Relaxed surfaces of ZrZn4Ni (R3m)

Miller indices refer to the conventional cell with roughly a = 5.0 Å, c = 12.2 Å. A slab's termination, or an adsorbate's site, needn't be the most stable one. Unless it was free, the lattice is the bulk crystal's, which may come from another functional.

A (10-11) slab (2 Ni, 8 Zn and 2 Zr atoms), relaxed in r2SCAN with the first 6 atoms held:
12
Lattice="4.9638 0 0 -2.4819 4.354 0 0 0 21.6079" pbc="T T F"
Zr 0 2.876 8.998
Zn 0 0.047 9.529
Zn 2.482 1.537 10.049
Ni 0 1.518 11.559
Zn -1.24 3.693 11.559
Zn 1.24 3.693 11.559
Zn 1.254 0.665 7.336
Zn 3.71 0.665 7.336
Ni 2.482 2.769 7.827
Zr 2.482 1.536 13.122
Zn 0 0.068 13.777
Zn 0 2.958 13.802

A (10-11) slab (2 Ni, 8 Zn and 2 Zr atoms), relaxed in r2SCAN with the first 6 atoms held:
12
Lattice="4.9638 0 0 -2.4819 4.354 0 0 0 21.6079" pbc="T T F"
Zn 1.254 0.665 6.086
Zn 3.71 0.665 6.086
Ni 2.482 2.769 6.577
Zr 0 2.876 7.748
Zn 0 0.047 8.279
Zn 2.482 1.537 8.799
Ni 0 1.577 10.215
Zn -1.223 3.738 10.338
Zn 1.223 3.738 10.338
Zr 2.482 1.592 11.864
Zn 0 0.139 12.517
Zn 0 2.988 12.557

A (10-11) slab (2 Ni, 8 Zn and 2 Zr atoms), relaxed in r2SCAN with the first 6 atoms held:
12
Lattice="4.9638 0 0 -2.4819 4.354 0 0 0 21.6079" pbc="T T F"
Zn 0 0.068 6.581
Zn 0 2.958 6.556
Zr 2.482 1.536 7.236
Ni 0 1.518 8.798
Zn -1.24 3.693 8.799
Zn 1.24 3.693 8.799
Zn 2.482 1.533 10.199
Zn 0 0.104 10.834
Zr 0 2.899 11.444
Ni 2.482 2.783 12.517
Zn 1.253 0.685 13.048
Zn 3.711 0.685 13.048

A (10-11) slab with H added as an adsorbate (1 H, 2 Ni, 8 Zn and 2 Zr atoms), relaxed in r2SCAN with the first 6 atoms held:
13
Lattice="4.9638 0 0 -2.4819 4.354 0 0 0 21.6079" pbc="T T F"
Zn 0 0.068 6.581
Zn 0 2.958 6.556
Zr 2.482 1.536 7.236
Ni 0 1.518 8.798
Zn -1.24 3.693 8.799
Zn 1.24 3.693 8.799
Zn 2.504 1.558 10.222
Zn 0.04 0.132 10.829
Zr 0.023 2.898 11.493
Ni 2.499 2.842 12.553
Zn 1.292 0.646 13.037
Zn 3.72 0.732 12.98
H 1.099 2.481 13.285

A (10-11) slab with H added as an adsorbate (1 H, 2 Ni, 8 Zn and 2 Zr atoms), relaxed in r2SCAN with the first 6 atoms held:
13
Lattice="4.9638 0 0 -2.4819 4.354 0 0 0 21.6079" pbc="T T F"
Zn 0 0.068 6.581
Zn 0 2.958 6.556
Zr 2.482 1.536 7.236
Ni 0 1.518 8.798
Zn -1.24 3.693 8.799
Zn 1.24 3.693 8.799
Zn 2.489 1.562 10.22
Zn -0.011 0.135 10.823
Zr 0.016 2.902 11.498
Ni 2.495 2.83 12.544
Zn 3.722 0.719 13.008
Zn 1.259 0.773 13.028
H -1.085 3.222 13.279

A (10-11) slab with H added as an adsorbate (1 H, 2 Ni, 8 Zn and 2 Zr atoms), relaxed in r2SCAN with the first 6 atoms held:
13
Lattice="4.9638 0 0 -2.4819 4.354 0 0 0 21.6079" pbc="T T F"
Zn 0 0.068 6.581
Zn 0 2.958 6.556
Zr 2.482 1.536 7.236
Ni 0 1.518 8.798
Zn -1.24 3.693 8.799
Zn 1.24 3.693 8.799
Zn 2.482 1.529 10.228
Zn 0 0.084 10.843
Zr 0 2.887 11.368
Ni 2.482 2.785 12.576
Zn 1.261 0.665 12.971
Zn 3.703 0.665 12.971
H 2.482 1.893 13.875

A (10-11) slab with S added as an adsorbate (2 Ni, 1 S, 8 Zn and 2 Zr atoms), relaxed in r2SCAN with the first 6 atoms held:
13
Lattice="4.9638 0 0 -2.4819 4.354 0 0 0 21.6079" pbc="T T F"
Zn 1.254 0.665 6.086
Zn 3.71 0.665 6.086
Ni 2.482 2.769 6.577
Zr 0 2.876 7.748
Zn 0 0.047 8.279
Zn 2.482 1.537 8.799
Ni -0.049 1.411 10.271
Zn 1.29 3.492 10.349
Zn -1.168 3.629 10.335
Zr 2.68 1.377 11.914
Zn 0.137 2.916 12.542
Zn -2.35 4.192 12.478
S 4.185 1.351 13.956

A (10-11) slab with S added as an adsorbate (2 Ni, 1 S, 8 Zn and 2 Zr atoms), relaxed in r2SCAN with the first 6 atoms held:
13
Lattice="4.9638 0 0 -2.4819 4.354 0 0 0 21.6079" pbc="T T F"
Zn 0 0.068 6.581
Zn 0 2.958 6.556
Zr 2.482 1.536 7.236
Ni 0 1.518 8.798
Zn -1.24 3.693 8.799
Zn 1.24 3.693 8.799
Zn 2.496 1.541 10.23
Zn -0.034 0.068 10.859
Zr 0.023 2.896 11.395
Ni 2.622 2.718 12.587
Zn 1.203 0.701 12.979
Zn 3.629 0.4 13.09
S -0.457 2.325 13.932

A (10-11) slab with S added as an adsorbate (2 Ni, 1 S, 8 Zn and 2 Zr atoms), relaxed in r2SCAN with the first 6 atoms held:
13
Lattice="4.9638 0 0 -2.4819 4.354 0 0 0 21.6079" pbc="T T F"
Zn 1.254 0.665 6.086
Zn 3.71 0.665 6.086
Ni 2.482 2.769 6.577
Zr 0 2.876 7.748
Zn 0 0.047 8.279
Zn 2.482 1.537 8.799
Ni 0 1.43 10.316
Zn -1.228 3.571 10.31
Zn 1.228 3.571 10.31
Zr 2.482 1.471 11.868
Zn 0 0.085 12.438
Zn 0 2.879 12.561
S 2.482 2.655 13.97
